Relaxed point defects in GaZr4N3 (P63/mmc)

Each is one defect in a periodic cell, named by the atoms that it adds and removes. Nearby atoms may have rearranged, and its site needn't be the most stable one. Unless it was free, the lattice is the bulk crystal's, which may come from another functional.

One interstitial Cd atom (CdGa14N42Zr56), relaxed in r2SCAN with the lattice free:
113
Lattice="8.1351 -2.8181 0 1.627 -8.4542 0 0 0 -24.7612" pbc="T T T"
N 4.837 -8.49 -24.703
N 8.089 -8.495 -24.7
N 3.216 -5.672 -24.7
N 6.467 -5.665 -24.705
N 4.842 -2.86 -24.705
N 8.084 -2.856 -24.705
N 1.58 -2.85 -24.7
Zr 6.462 -9.429 -23.339
Zr 1.586 -6.61 -23.338
Zr 4.838 -6.614 -23.339
Zr 8.091 -6.615 -23.338
Zr 3.208 -3.791 -23.338
Zr 6.464 -3.794 -23.345
Zr 1.585 -0.974 -23.339
N 8.091 -10.37 -22.071
N 3.21 -7.551 -22.069
N 6.464 -7.551 -22.069
N 1.583 -4.733 -22.065
N 4.838 -4.733 -22.071
N 8.09 -4.732 -22.071
N 3.211 -1.915 -22.069
Zr 4.837 -8.49 -20.795
Zr 8.091 -8.49 -20.792
Zr 3.21 -5.673 -20.792
Zr 6.464 -5.672 -20.791
Zr 1.584 -2.854 -20.792
Zr 4.838 -2.854 -20.791
Zr 8.091 -2.855 -20.791
Ga 6.466 -9.431 -18.552
Ga 1.583 -6.615 -18.552
Ga 4.838 -6.609 -18.552
Ga 8.088 -6.61 -18.552
Ga 3.214 -3.792 -18.552
Ga 6.464 -3.794 -18.552
Ga 1.581 -0.976 -18.552
Zr 4.837 -8.49 -16.31
Zr 8.091 -8.49 -16.313
Zr 3.21 -5.673 -16.313
Zr 6.464 -5.672 -16.314
Zr 1.584 -2.854 -16.313
Zr 4.838 -2.854 -16.314
Zr 8.091 -2.855 -16.314
N 8.091 -10.37 -15.033
N 3.21 -7.551 -15.036
N 6.464 -7.551 -15.036
N 1.583 -4.733 -15.039
N 4.838 -4.733 -15.033
N 8.09 -4.732 -15.033
N 3.211 -1.915 -15.036
Zr 6.462 -9.429 -13.765
Zr 1.586 -6.61 -13.766
Zr 4.838 -6.614 -13.765
Zr 8.091 -6.615 -13.766
Zr 3.208 -3.791 -13.766
Zr 6.464 -3.794 -13.759
Zr 1.585 -0.974 -13.765
N 4.837 -8.49 -12.401
N 8.089 -8.495 -12.405
N 3.216 -5.672 -12.405
N 6.467 -5.665 -12.4
N 4.842 -2.86 -12.4
N 8.084 -2.856 -12.4
N 1.58 -2.85 -12.405
Zr 1.583 -4.733 -11.058
Zr 8.09 -10.363 -11.034
Zr 3.201 -7.564 -11.049
Zr 6.458 -7.536 -11.049
Zr 4.833 -4.737 -11.034
Zr 8.097 -4.735 -11.034
Zr 3.227 -1.917 -11.049
N 6.464 -9.446 -9.774
N 1.561 -6.642 -9.783
N 4.851 -6.604 -9.774
N 8.076 -6.577 -9.783
N 3.248 -3.798 -9.783
N 6.464 -3.794 -9.787
N 1.569 -0.967 -9.774
Zr 8.071 -8.453 -8.558
Zr 3.188 -5.709 -8.558
Zr 1.626 -2.855 -8.558
Zr 4.837 -8.49 -8.495
Zr 6.466 -5.66 -8.405
Zr 4.847 -2.862 -8.404
Zr 8.08 -2.859 -8.405
Ga 8.125 -9.851 -6.172
Ga 6.411 -7.658 -6.172
Ga 3.329 -7.545 -6.172
Ga 4.374 -4.965 -6.172
Ga 8.522 -5.021 -6.172
Cd 1.584 -4.733 -6.172
Ga 6.464 -3.793 -6.172
Ga 3.144 -1.815 -6.172
Zr 6.466 -5.66 -3.939
Zr 4.847 -2.862 -3.939
Zr 8.08 -2.859 -3.939
Zr 4.837 -8.49 -3.848
Zr 8.071 -8.453 -3.785
Zr 3.188 -5.709 -3.785
Zr 1.626 -2.855 -3.785
N 6.464 -9.446 -2.57
N 1.561 -6.642 -2.56
N 4.851 -6.604 -2.569
N 8.076 -6.577 -2.56
N 3.248 -3.798 -2.56
N 6.464 -3.794 -2.557
N 1.569 -0.967 -2.569
Zr 8.09 -10.363 -1.31
Zr 3.201 -7.564 -1.294
Zr 6.458 -7.536 -1.294
Zr 1.583 -4.733 -1.286
Zr 4.833 -4.737 -1.31
Zr 8.097 -4.735 -1.31
Zr 3.227 -1.917 -1.294
